Relaxed structures from a DFT study of O on C's site at the C core of the basal 90° Shockley partial in SiC (P63mc)

They can include metastable forms and reference structures, such as a clean host or a free molecule. Learned potentials proposed many of the starting structures, and made any amorphous part.

The defect in the dipole's cell (C447OSi448, charge +2, net moment 2 μB), relaxed in r2SCAN:
896
Lattice="19.5527 -20.1928 -1.5565 17.7566 20.1928 1.5522 0 0 12.3107" pbc="T T T"
C 8.887 -5.482 -0.056
Si 8.87 -2.404 -0.123
C 17.574 -17.964 -0.009
Si 19.367 -17.341 -0.003
C 19.452 -15.449 -0.006
Si 15.939 -14.79 -0.009
Si 21.242 -14.824 -0.006
C 15.968 -12.901 -0.01
C 21.282 -12.922 -0.01
Si 14.205 -12.268 -0.011
Si 19.512 -12.287 -0.01
Si 24.852 -12.314 -0.017
C 14.202 -10.394 -0.014
C 19.52 -10.395 -0.012
C 24.865 -10.402 -0.013
Si 12.428 -9.781 -0.014
Si 17.743 -9.764 -0.012
Si 23.084 -9.759 -0.012
Si 28.432 -9.768 -0.016
C 12.41 -7.903 -0.02
C 17.722 -7.871 -0.013
C 23.076 -7.847 -0.011
C 28.441 -7.837 -0.01
Si 8.882 -7.341 -0.031
Si 14.172 -7.277 -0.016
Si 19.492 -7.242 -0.012
Si 24.858 -7.204 -0.01
Si 30.232 -7.213 -0.017
C 14.13 -5.395 -0.016
C 19.439 -5.351 -0.012
C 24.831 -5.289 -0.006
C 30.258 -5.292 -0.021
Si 5.399 -4.817 -0.01
Si 10.634 -4.844 -0.034
Si 15.879 -4.749 -0.014
Si 21.205 -4.709 -0.013
Si 32.078 -4.695 -0.01
Si 26.619 -4.627 0.028
C 10.626 -2.956 -0.048
C 5.481 -2.929 -0.001
C 15.777 -2.855 -0.012
C 21.092 -2.812 -0.016
C 32.157 -2.786 -0.014
Si 13.997 -2.257 -0.006
Si 3.778 -2.241 0.024
Si 19.274 -2.2 -0.012
Si 24.651 -2.124 0.008
Si 30.372 -2.116 -0.028
C 13.777 -0.367 -0.005
C 19.067 -0.313 -0.01
C 35.999 -0.304 0
Si 12.003 0.233 0.032
C 26.567 -2.687 0.085
C 4.042 -0.349 0.086
Si 5.919 0.234 0.144
Si 27.185 0.546 0.352
Si 9.3 0.221 1.299
C 8.045 -3.063 1.416
Si 25.073 0.539 1.413
C 8.952 2.102 1.446
C 20.226 -17.981 1.539
Si 22.036 -17.363 1.545
C 22.117 -15.467 1.535
C 16.803 -15.43 1.53
Si 23.917 -14.853 1.528
Si 18.583 -14.806 1.531
C 13.324 -12.877 1.528
C 18.621 -12.911 1.529
C 23.953 -12.942 1.524
Si 16.856 -12.278 1.527
Si 22.177 -12.297 1.528
C 11.548 -10.402 1.525
C 16.859 -10.394 1.526
C 22.191 -10.396 1.527
C 27.539 -10.415 1.523
Si 9.771 -9.8 1.524
Si 15.084 -9.771 1.525
Si 20.409 -9.763 1.527
Si 25.76 -9.76 1.525
C 9.762 -7.933 1.513
C 15.062 -7.887 1.522
C 20.392 -7.862 1.527
C 25.762 -7.836 1.528
Si 11.522 -7.308 1.519
Si 16.826 -7.256 1.525
Si 22.169 -7.229 1.527
Si 27.548 -7.195 1.533
C 6.244 -5.466 1.526
C 11.497 -5.433 1.515
C 16.774 -5.368 1.525
C 22.121 -5.332 1.528
C 27.556 -5.272 1.544
Si 8.013 -4.896 1.482
Si 13.239 -4.779 1.522
Si 18.53 -4.727 1.526
Si 23.894 -4.681 1.53
Si 29.382 -4.664 1.532
C 13.156 -2.886 1.524
C 18.416 -2.832 1.526
C 23.782 -2.783 1.531
C 29.45 -2.761 1.533
Si 11.381 -2.297 1.519
Si 16.615 -2.218 1.531
Si 21.945 -2.178 1.527
Si 33.11 -2.178 1.53
C 11.119 -0.415 1.514
C 16.393 -0.331 1.54
C 21.704 -0.294 1.524
C 33.347 -0.282 1.508
Si 19.903 0.33 1.531
Si 35.156 0.338 1.531
Si 29.928 0.403 1.519
C 14.382 2.174 1.533
C 19.731 2.22 1.534
C 24.917 2.385 1.548
Si 10.74 2.744 1.51
Si 16.159 2.822 1.534
Si 21.473 2.869 1.535
Si 31.859 2.901 1.545
C 10.69 4.644 1.52
C 5.247 4.692 1.542
C 16.069 4.709 1.535
C 21.399 4.75 1.541
C 31.919 4.784 1.544
Si 7.053 5.304 1.514
Si 12.469 5.309 1.533
Si 17.84 5.355 1.537
Si 23.148 5.408 1.548
Si 28.427 5.466 1.547
C 7.077 7.224 1.528
C 12.443 7.218 1.536
C 17.797 7.248 1.54
C 23.119 7.285 1.546
C 28.426 7.328 1.542
Si 10.654 7.847 1.534
Si 16.012 7.867 1.54
Si 21.341 7.888 1.543
Si 26.651 7.923 1.547
C 10.657 9.765 1.54
C 16.004 9.761 1.542
C 21.327 9.764 1.543
C 26.643 9.784 1.539
Si 14.227 10.398 1.542
Si 19.555 10.395 1.544
Si 24.867 10.389 1.541
C 14.247 12.305 1.547
C 19.567 12.285 1.547
C 24.866 12.258 1.539
Si 16.036 12.927 1.548
Si 21.341 12.897 1.546
C 2.879 -2.874 1.553
Si 6.355 -2.368 1.555
Si 27.658 -2.104 1.6
C 1.334 -0.319 1.56
Si 3.141 0.3 1.581
Si 14.573 0.285 1.564
C 3.349 2.191 1.56
C 30.083 2.292 1.556
Si 5.177 2.792 1.557
Si 26.665 3 1.596
C 26.667 4.85 1.571
C 16.089 14.822 1.552
C 21.382 14.779 1.55
Si 17.885 15.447 1.554
C 17.996 17.345 1.562
Si 16.248 17.992 1.557
C 28.154 -0.241 1.717
C 6.727 -0.534 1.801
C 8.253 -0.542 2.574
Si 8.789 -2.366 2.938
C 8.875 -5.485 3.034
Si 10.609 -4.827 3.049
C 10.565 -2.928 3.049
Si 24.687 -2.127 3.041
C 30.797 -0.25 3.018
C 24.417 -0.24 2.998
Si 22.558 0.363 3.043
Si 7.929 2.725 2.996
C 7.951 4.64 3.035
C 17.569 -17.963 3.07
Si 19.363 -17.339 3.075
C 19.449 -15.447 3.071
Si 15.949 -14.778 3.069
Si 21.239 -14.822 3.071
C 15.975 -12.893 3.068
C 21.281 -12.921 3.067
Si 14.208 -12.27 3.068
Si 19.51 -12.287 3.068
Si 24.853 -12.315 3.061
C 14.204 -10.397 3.065
C 19.519 -10.395 3.066
C 24.866 -10.403 3.064
Si 12.43 -9.785 3.061
Si 17.742 -9.766 3.065
Si 23.084 -9.759 3.066
Si 28.432 -9.767 3.064
C 12.413 -7.912 3.054
C 17.72 -7.872 3.064
C 23.077 -7.847 3.066
C 28.44 -7.836 3.073
Si 8.879 -7.343 3.053
Si 14.172 -7.279 3.058
Si 19.49 -7.243 3.065
Si 24.859 -7.205 3.067
Si 30.232 -7.213 3.075
C 14.13 -5.399 3.056
C 19.437 -5.352 3.065
C 24.833 -5.292 3.066
C 30.259 -5.293 3.084
Si 5.397 -4.824 3.077
Si 15.874 -4.746 3.062
Si 21.202 -4.711 3.065
Si 32.083 -4.702 3.075
Si 26.622 -4.629 3.073
C 5.48 -2.946 3.096
C 15.768 -2.851 3.064
C 21.086 -2.816 3.065
C 32.174 -2.802 3.081
C 26.574 -2.691 3.073
Si 3.771 -2.251 3.095
Si 13.977 -2.249 3.071
Si 19.269 -2.201 3.065
Si 30.405 -2.122 3.071
C 3.958 -0.352 3.126
C 13.69 -0.367 3.112
C 19.055 -0.315 3.062
C 35.991 -0.303 3.081
Si 11.815 0.223 3.148
Si 0.496 0.321 3.101
Si 17.253 0.312 3.07
Si 32.557 0.368 3.058
C 6.062 2.127 3.084
C 11.66 2.115 3.072
C 17.074 2.203 3.069
C 22.36 2.248 3.075
C 32.705 2.258 3.079
C 27.527 2.378 3.144
Si 13.455 2.783 3.077
Si 18.83 2.845 3.07
Si 24.073 2.935 3.098
Si 34.484 2.875 3.08
Si 29.278 3.005 3.09
C 13.377 4.676 3.072
C 18.743 4.729 3.075
C 24.033 4.803 3.097
C 29.299 4.854 3.082
Si 9.757 5.271 3.062
Si 15.159 5.334 3.076
Si 20.502 5.376 3.078
Si 31.07 5.443 3.082
Si 25.783 5.451 3.104
C 9.759 7.199 3.072
C 15.122 7.235 3.078
C 20.463 7.262 3.081
C 25.771 7.315 3.089
Si 7.977 7.857 3.07
Si 13.333 7.856 3.078
Si 18.682 7.878 3.079
Si 23.993 7.908 3.084
Si 29.31 7.927 3.082
C 13.33 9.762 3.081
C 18.67 9.763 3.081
C 23.982 9.773 3.08
Si 11.551 10.413 3.08
Si 16.896 10.397 3.082
Si 22.207 10.389 3.082
C 11.566 12.338 3.084
C 16.914 12.295 3.085
C 22.211 12.267 3.084
Si 13.363 12.946 3.084
Si 18.694 12.916 3.087
Si 23.982 12.863 3.079
C 13.407 14.849 3.087
C 18.746 14.806 3.092
Si 20.53 15.424 3.093
Si 15.217 15.464 3.09
C 15.32 17.365 3.093
Si 18.902 17.977 3.103
Si 5.749 0.237 3.176
Si 27.864 0.572 3.428
Si 8.311 0.21 4.349
C 8.048 -3.012 4.523
Si 29.981 0.545 4.489
C 8.789 2.076 4.521
C 20.224 -17.978 4.614
Si 22.031 -17.358 4.619
C 22.116 -15.464 4.609
C 16.802 -15.432 4.608
Si 18.583 -14.807 4.61
Si 23.915 -14.849 4.603
C 13.322 -12.884 4.607
C 18.621 -12.911 4.608
C 23.952 -12.94 4.6
Si 16.856 -12.278 4.607
Si 22.177 -12.296 4.605
C 11.55 -10.403 4.602
C 16.858 -10.394 4.605
C 22.19 -10.396 4.605
C 27.538 -10.416 4.6
Si 9.772 -9.805 4.6
Si 15.084 -9.77 4.603
Si 20.409 -9.762 4.605
Si 25.76 -9.759 4.603
C 9.765 -7.943 4.589
C 15.06 -7.885 4.6
C 20.394 -7.86 4.604
C 25.76 -7.834 4.607
Si 11.525 -7.318 4.588
Si 16.825 -7.256 4.602
Si 22.171 -7.226 4.604
Si 27.543 -7.186 4.612
C 6.25 -5.465 4.607
C 11.504 -5.451 4.579
C 16.772 -5.369 4.601
C 22.128 -5.326 4.604
C 27.534 -5.249 4.623
Si 8.012 -4.873 4.569
Si 13.246 -4.796 4.597
Si 18.529 -4.728 4.603
Si 23.906 -4.674 4.604
Si 29.337 -4.614 4.609
C 2.879 -2.868 4.634
C 13.178 -2.914 4.601
C 18.415 -2.833 4.603
C 23.816 -2.767 4.595
C 29.334 -2.635 4.606
Si 11.409 -2.365 4.619
Si 6.363 -2.303 4.63
Si 16.616 -2.218 4.603
Si 21.957 -2.177 4.597
Si 33.121 -2.178 4.612
C 16.41 -0.331 4.605
C 21.709 -0.294 4.575
C 33.349 -0.283 4.609
Si 14.6 0.288 4.614
Si 19.904 0.329 4.591
Si 35.153 0.339 4.621
Si 25.12 0.394 4.591
C 3.361 2.187 4.645
C 14.401 2.178 4.606
C 19.727 2.22 4.607
C 24.961 2.287 4.628
C 30.136 2.39 4.622
Si 10.678 2.681 4.594
Si 5.195 2.782 4.641
Si 16.168 2.826 4.608
Si 21.467 2.869 4.611
Si 31.892 2.942 4.62
C 10.655 4.611 4.606
C 5.253 4.685 4.623
C 16.075 4.712 4.612
C 21.396 4.752 4.617
C 26.664 4.838 4.646
C 31.938 4.812 4.62
Si 7.06 5.294 4.596
Si 12.453 5.293 4.61
Si 17.843 5.357 4.614
Si 23.142 5.42 4.624
Si 28.427 5.455 4.63
C 7.08 7.218 4.607
C 12.436 7.21 4.614
C 17.8 7.25 4.618
C 23.116 7.292 4.623
C 28.426 7.322 4.623
Si 10.652 7.848 4.612
Si 16.014 7.869 4.617
Si 21.339 7.891 4.621
Si 26.652 7.92 4.625
C 10.656 9.766 4.618
C 16.005 9.763 4.62
C 21.325 9.766 4.621
C 26.643 9.78 4.616
Si 14.228 10.401 4.619
Si 19.554 10.395 4.621
Si 24.866 10.386 4.619
C 14.247 12.308 4.623
C 19.566 12.284 4.625
C 24.864 12.255 4.617
Si 16.036 12.928 4.624
Si 21.34 12.895 4.624
C 16.089 14.823 4.628
C 21.379 14.775 4.63
Si 17.885 15.449 4.631
C 17.994 17.348 4.64
Si 16.245 17.993 4.635
Si 27.387 -2.076 4.666
C 6.569 -0.406 4.727
C 1.347 -0.318 4.65
Si 3.166 0.297 4.68
Si 26.668 2.981 4.67
C 11.013 -0.535 4.822
C 26.898 -0.235 4.779
C 9.476 -0.555 5.547
Si 8.967 -2.388 5.989
C 17.573 -17.964 6.146
C 19.452 -15.448 6.149
Si 15.939 -14.79 6.146
Si 21.241 -14.823 6.15
C 15.969 -12.901 6.145
C 21.282 -12.922 6.145
Si 14.206 -12.269 6.144
Si 19.511 -12.287 6.145
Si 24.851 -12.314 6.139
C 14.203 -10.395 6.142
C 19.52 -10.395 6.144
C 24.865 -10.402 6.142
Si 12.428 -9.783 6.141
Si 17.743 -9.765 6.143
Si 23.084 -9.759 6.143
Si 28.432 -9.767 6.14
C 12.41 -7.907 6.137
C 17.721 -7.871 6.141
C 23.076 -7.847 6.144
C 28.44 -7.837 6.146
Si 8.88 -7.353 6.125
Si 14.171 -7.28 6.139
Si 19.492 -7.243 6.142
Si 24.858 -7.204 6.145
Si 30.232 -7.213 6.138
C 8.887 -5.503 6.102
C 14.131 -5.401 6.139
C 19.439 -5.351 6.141
C 24.831 -5.289 6.149
C 30.258 -5.292 6.135
Si 10.64 -4.886 6.135
Si 5.399 -4.815 6.144
Si 15.878 -4.749 6.14
Si 21.205 -4.709 6.141
Si 32.078 -4.694 6.145
C 10.651 -3.054 6.144
C 15.78 -2.856 6.144
C 21.093 -2.812 6.137
C 32.157 -2.786 6.141
Si 13.997 -2.255 6.14
Si 19.275 -2.2 6.138
Si 30.372 -2.116 6.128
C 19.073 -0.313 6.137
C 24.256 -0.261 6.102
C 30.638 -0.22 6.082
Si 17.265 0.313 6.141
Si 22.499 0.356 6.125
Si 32.498 0.375 6.129
C 11.695 2.116 6.131
C 17.078 2.203 6.147
C 22.351 2.247 6.147
Si 7.948 2.721 6.105
Si 13.474 2.797 6.138
Si 18.833 2.844 6.149
Si 24.068 2.939 6.149
C 7.957 4.64 6.133
C 13.385 4.685 6.147
Si 9.759 5.276 6.143
Si 15.164 5.339 6.149
Si 7.977 7.858 6.149
Si 19.367 -17.34 6.153
Si 26.619 -4.627 6.183
C 5.48 -2.929 6.154
C 26.567 -2.687 6.24
Si 3.778 -2.241 6.179
Si 24.651 -2.124 6.163
C 13.796 -0.366 6.158
C 4.038 -0.347 6.243
C 35.996 -0.304 6.155
Si 12 0.232 6.197
Si 0.487 0.323 6.175
C 6.094 2.139 6.199
C 32.695 2.259 6.157
C 27.516 2.358 6.221
Si 34.48 2.872 6.162
Si 29.27 2.958 6.176
C 18.745 4.729 6.153
C 24.031 4.804 6.157
C 29.293 4.825 6.168
Si 20.503 5.375 6.157
Si 25.783 5.449 6.178
Si 31.064 5.432 6.161
C 9.759 7.202 6.151
C 15.124 7.238 6.154
C 20.464 7.262 6.159
C 25.77 7.314 6.166
Si 13.334 7.856 6.152
Si 18.683 7.879 6.158
Si 23.993 7.906 6.162
Si 29.311 7.927 6.159
C 13.332 9.761 6.157
C 18.67 9.764 6.16
C 23.982 9.771 6.159
Si 11.554 10.408 6.157
Si 16.896 10.397 6.16
Si 22.208 10.39 6.16
C 11.571 12.327 6.162
C 16.914 12.296 6.163
C 22.213 12.268 6.162
Si 13.366 12.944 6.164
Si 18.694 12.916 6.164
Si 23.986 12.863 6.158
C 13.412 14.845 6.168
C 18.746 14.807 6.169
Si 20.53 15.427 6.171
Si 15.219 15.463 6.169
C 15.326 17.363 6.173
Si 18.902 17.978 6.184
Si 5.912 0.244 6.304
Si 27.185 0.546 6.508
Si 9.411 0.206 7.387
C 8.069 -3.027 7.537
Si 8.023 -4.877 7.62
Si 25.072 0.538 7.569
C 8.973 2.089 7.584
C 20.226 -17.981 7.695
Si 22.035 -17.362 7.7
C 22.117 -15.467 7.691
C 16.803 -15.43 7.685
Si 23.917 -14.853 7.684
Si 18.583 -14.806 7.686
C 13.325 -12.878 7.684
C 18.621 -12.911 7.684
C 23.952 -12.942 7.68
Si 16.856 -12.278 7.683
Si 22.177 -12.297 7.683
C 11.549 -10.403 7.682
C 16.859 -10.395 7.681
C 22.191 -10.396 7.683
C 27.539 -10.415 7.678
Si 9.772 -9.802 7.681
Si 15.085 -9.772 7.681
Si 20.409 -9.763 7.683
Si 25.76 -9.76 7.681
C 9.764 -7.936 7.671
C 15.063 -7.888 7.678
C 20.392 -7.862 7.682
C 25.762 -7.836 7.684
Si 11.527 -7.317 7.683
Si 16.827 -7.257 7.679
Si 22.168 -7.229 7.682
Si 27.548 -7.195 7.689
C 6.252 -5.457 7.679
C 11.507 -5.449 7.687
C 16.777 -5.37 7.678
C 22.121 -5.332 7.682
C 27.556 -5.272 7.7
Si 13.246 -4.787 7.677
Si 18.533 -4.729 7.68
Si 23.894 -4.681 7.685
Si 29.382 -4.663 7.688
C 2.875 -2.874 7.706
C 13.177 -2.895 7.684
C 18.425 -2.834 7.679
C 23.782 -2.783 7.686
C 29.45 -2.761 7.688
Si 6.364 -2.36 7.697
Si 11.409 -2.313 7.663
Si 16.629 -2.219 7.679
Si 21.945 -2.179 7.681
Si 33.11 -2.177 7.686
C 11.184 -0.425 7.748
C 1.329 -0.318 7.713
C 16.431 -0.332 7.685
C 21.705 -0.294 7.678
C 33.346 -0.282 7.663
Si 3.133 0.303 7.732
Si 14.635 0.291 7.684
Si 19.904 0.329 7.683
Si 35.155 0.339 7.687
Si 29.928 0.403 7.674
C 3.346 2.193 7.715
C 14.4 2.179 7.685
C 19.731 2.22 7.688
C 30.083 2.292 7.712
C 24.916 2.385 7.704
Si 10.758 2.749 7.661
Si 5.175 2.799 7.71
Si 16.17 2.827 7.686
Si 21.473 2.869 7.689
Si 31.859 2.901 7.7
C 10.694 4.647 7.685
C 5.246 4.696 7.698
C 16.074 4.713 7.69
C 21.399 4.75 7.696
C 31.92 4.784 7.699
C 26.666 4.85 7.726
Si 7.053 5.303 7.67
Si 12.473 5.313 7.686
Si 17.844 5.358 7.692
Si 23.148 5.408 7.704
Si 28.427 5.465 7.703
C 7.077 7.224 7.685
C 12.444 7.221 7.692
C 17.799 7.25 7.696
C 23.119 7.284 7.702
C 28.426 7.328 7.698
Si 10.654 7.849 7.691
Si 16.014 7.869 7.695
Si 21.341 7.889 7.699
Si 26.651 7.921 7.703
C 10.657 9.766 7.696
C 16.005 9.762 7.698
C 21.327 9.765 7.699
C 26.643 9.78 7.695
Si 14.227 10.399 7.698
Si 19.555 10.395 7.699
Si 24.865 10.385 7.697
C 14.247 12.305 7.702
C 19.567 12.285 7.702
C 24.864 12.252 7.695
Si 16.036 12.927 7.703
Si 21.342 12.897 7.701
C 16.089 14.822 7.707
C 21.382 14.779 7.706
Si 17.884 15.447 7.71
C 17.993 17.345 7.717
Si 16.246 17.992 7.712
Si 27.658 -2.104 7.755
Si 26.665 3 7.752
C 6.743 -0.526 7.936
C 28.154 -0.241 7.873
C 8.283 -0.53 8.662
Si 8.789 -2.353 9.082
Si 7.939 2.711 9.138
C 17.569 -17.963 9.225
Si 19.363 -17.34 9.231
C 19.449 -15.448 9.227
Si 15.949 -14.778 9.225
Si 21.239 -14.823 9.227
C 15.975 -12.894 9.223
C 21.28 -12.921 9.223
Si 14.208 -12.271 9.223
Si 19.51 -12.287 9.223
Si 24.853 -12.316 9.216
C 14.205 -10.397 9.221
C 19.52 -10.395 9.222
C 24.867 -10.403 9.22
Si 12.431 -9.786 9.22
Si 17.742 -9.766 9.221
Si 23.084 -9.76 9.221
Si 28.432 -9.767 9.219
C 12.417 -7.914 9.217
C 17.721 -7.872 9.22
C 23.077 -7.848 9.221
C 28.44 -7.836 9.228
Si 8.881 -7.334 9.204
Si 14.175 -7.281 9.216
Si 19.491 -7.244 9.22
Si 24.859 -7.205 9.222
Si 30.232 -7.213 9.23
C 8.879 -5.468 9.182
C 14.138 -5.4 9.213
C 19.438 -5.352 9.22
C 24.833 -5.292 9.222
C 30.259 -5.293 9.239
Si 5.398 -4.822 9.227
Si 10.615 -4.819 9.207
Si 15.885 -4.75 9.217
Si 21.204 -4.711 9.221
Si 32.083 -4.702 9.231
Si 26.622 -4.629 9.228
C 5.48 -2.945 9.236
C 10.575 -2.888 9.211
C 15.79 -2.856 9.219
C 21.088 -2.816 9.22
C 32.174 -2.802 9.236
C 26.574 -2.691 9.229
Si 3.769 -2.251 9.243
Si 14.015 -2.254 9.211
Si 19.274 -2.202 9.221
Si 24.686 -2.127 9.196
Si 30.405 -2.121 9.227
C 13.803 -0.364 9.234
C 19.063 -0.316 9.219
C 30.797 -0.25 9.174
C 35.991 -0.303 9.236
C 24.416 -0.24 9.154
Si 12.027 0.235 9.211
Si 17.268 0.313 9.225
Si 22.556 0.362 9.199
Si 32.557 0.368 9.214
C 6.065 2.128 9.232
C 11.693 2.088 9.239
C 17.08 2.203 9.225
C 22.359 2.247 9.231
C 32.705 2.259 9.235
Si 13.484 2.792 9.231
Si 18.834 2.846 9.225
Si 34.484 2.875 9.236
Si 29.278 3.005 9.245
C 7.955 4.631 9.188
C 13.383 4.678 9.227
C 18.745 4.73 9.231
C 29.299 4.854 9.238
Si 9.758 5.272 9.216
Si 15.165 5.337 9.23
Si 20.503 5.376 9.234
Si 31.07 5.442 9.238
C 9.758 7.199 9.228
C 15.123 7.236 9.233
C 20.464 7.263 9.236
C 25.771 7.315 9.246
Si 7.977 7.857 9.226
Si 13.333 7.857 9.233
Si 18.683 7.879 9.235
Si 23.993 7.907 9.241
Si 29.311 7.926 9.238
C 13.33 9.762 9.237
C 18.67 9.764 9.237
C 23.982 9.773 9.237
Si 11.552 10.413 9.236
Si 16.896 10.397 9.237
Si 22.208 10.391 9.238
C 11.566 12.338 9.24
C 16.914 12.295 9.241
C 22.214 12.27 9.239
Si 13.363 12.947 9.24
Si 18.694 12.916 9.242
Si 23.986 12.868 9.233
C 13.406 14.849 9.242
C 18.745 14.806 9.247
Si 20.529 15.424 9.247
Si 15.216 15.464 9.246
C 15.319 17.365 9.249
C 3.954 -0.352 9.271
Si 5.74 0.243 9.302
Si 0.495 0.321 9.257
C 27.527 2.378 9.299
Si 24.072 2.935 9.254
C 24.033 4.803 9.253
Si 25.783 5.451 9.26
Si 18.899 17.977 9.257
Si 27.864 0.572 9.583
Si 8.298 0.214 10.494
Si 29.98 0.545 10.644
C 9.765 -7.933 10.743
Si 11.526 -7.31 10.746
C 11.507 -5.432 10.737
Si 8.006 -4.866 10.716
Si 13.256 -4.795 10.749
C 8.036 -3.01 10.663
C 13.191 -2.902 10.747
Si 11.443 -2.365 10.741
C 21.708 -0.294 10.733
Si 25.12 0.394 10.747
C 8.803 2.062 10.672
Si 10.68 2.673 10.735
Si 7.06 5.289 10.748
C 20.225 -17.979 10.769
Si 22.033 -17.36 10.774
C 22.116 -15.466 10.765
C 16.802 -15.432 10.764
Si 23.916 -14.852 10.758
Si 18.583 -14.807 10.766
C 13.321 -12.883 10.762
C 18.621 -12.912 10.763
C 23.952 -12.942 10.755
Si 16.856 -12.278 10.763
Si 22.177 -12.297 10.76
C 11.549 -10.401 10.758
C 16.859 -10.394 10.761
C 22.191 -10.396 10.76
C 27.539 -10.416 10.755
Si 9.772 -9.8 10.755
Si 15.085 -9.77 10.759
Si 20.41 -9.762 10.76
Si 25.76 -9.76 10.758
C 15.063 -7.885 10.757
C 20.394 -7.86 10.76
C 25.76 -7.834 10.762
Si 16.827 -7.256 10.758
Si 22.171 -7.226 10.76
Si 27.543 -7.186 10.767
C 6.248 -5.463 10.76
C 16.776 -5.37 10.758
C 22.128 -5.326 10.76
C 27.534 -5.249 10.778
Si 18.532 -4.729 10.759
Si 23.906 -4.674 10.76
Si 29.337 -4.614 10.764
C 2.882 -2.867 10.787
C 18.421 -2.834 10.76
C 23.815 -2.767 10.752
C 29.334 -2.635 10.761
Si 6.348 -2.305 10.771
Si 16.626 -2.22 10.762
Si 21.957 -2.177 10.754
Si 33.122 -2.178 10.767
Si 27.387 -2.076 10.822
O 11.47 -0.537 10.761
C 6.536 -0.408 10.843
C 1.349 -0.319 10.804
C 16.428 -0.333 10.767
C 33.35 -0.283 10.764
Si 3.17 0.295 10.833
Si 14.636 0.291 10.772
Si 19.903 0.329 10.751
Si 35.153 0.339 10.777
C 3.363 2.185 10.799
C 14.414 2.177 10.764
C 19.727 2.22 10.764
C 24.961 2.287 10.783
C 30.136 2.39 10.777
Si 5.197 2.778 10.794
Si 16.178 2.828 10.766
Si 21.467 2.869 10.767
Si 31.892 2.942 10.775
Si 26.668 2.981 10.826
C 10.658 4.601 10.756
C 5.254 4.682 10.778
C 16.076 4.712 10.768
C 21.397 4.751 10.773
C 26.664 4.838 10.802
C 31.938 4.812 10.776
Si 12.454 5.29 10.763
Si 17.845 5.358 10.77
Si 23.142 5.42 10.78
Si 28.427 5.455 10.786
C 7.079 7.215 10.761
C 12.435 7.207 10.769
C 17.8 7.25 10.773
C 23.116 7.292 10.779
C 28.426 7.322 10.778
Si 10.652 7.848 10.767
Si 16.014 7.869 10.773
Si 21.339 7.892 10.776
Si 26.651 7.921 10.782
C 10.657 9.766 10.773
C 16.005 9.762 10.775
C 21.326 9.767 10.776
C 26.643 9.781 10.773
Si 14.228 10.401 10.775
Si 19.554 10.396 10.777
Si 24.867 10.389 10.774
C 14.247 12.308 10.778
C 19.566 12.285 10.78
C 24.867 12.26 10.772
Si 16.036 12.928 10.78
Si 21.34 12.896 10.779
C 16.089 14.823 10.784
C 21.38 14.776 10.783
Si 17.885 15.449 10.787
C 17.994 17.348 10.795
Si 16.245 17.993 10.79
C 26.898 -0.235 10.935
C 8.967 -0.58 11.994
C 30.638 -0.22 12.237
C 24.256 -0.261 12.258
Si 0.491 0.322 12.331
Si 17.257 0.312 12.311
Si 22.499 0.356 12.282
Si 32.498 0.375 12.284
C 11.68 2.083 12.258
C 17.076 2.202 12.308
C 22.352 2.247 12.303
C 32.695 2.259 12.313
Si 7.946 2.717 12.264
Si 13.475 2.788 12.289
Si 18.833 2.843 12.307
Si 24.068 2.939 12.305
Si 34.48 2.872 12.317
Si 29.27 2.958 12.331
C 7.958 4.636 12.285
C 13.379 4.675 12.302
C 18.744 4.728 12.31
C 24.031 4.804 12.312
C 29.293 4.826 12.323
Si 9.758 5.273 12.295
Si 15.162 5.334 12.305
Si 20.503 5.375 12.312
Si 25.783 5.449 12.334
Si 31.064 5.433 12.316
C 9.759 7.199 12.304
C 15.122 7.234 12.309
C 20.463 7.262 12.314
C 25.77 7.314 12.322
Si 7.977 7.856 12.302
Si 13.333 7.855 12.308
Si 18.683 7.878 12.313
Si 23.993 7.908 12.318
Si 29.31 7.928 12.315
C 13.332 9.759 12.312
C 18.67 9.763 12.315
C 23.983 9.774 12.314
Si 11.554 10.408 12.313
Si 16.896 10.397 12.315
Si 22.208 10.391 12.315
C 11.572 12.327 12.318
C 16.914 12.295 12.318
C 22.213 12.269 12.317
Si 13.366 12.944 12.319
Si 18.694 12.917 12.319
Si 23.985 12.866 12.312
C 13.412 14.845 12.324
C 18.746 14.807 12.324
Si 20.531 15.428 12.326
Si 15.22 15.463 12.324
C 15.326 17.363 12.329
Si 18.904 17.978 12.338
C 6.097 2.131 12.352
C 27.516 2.358 12.376
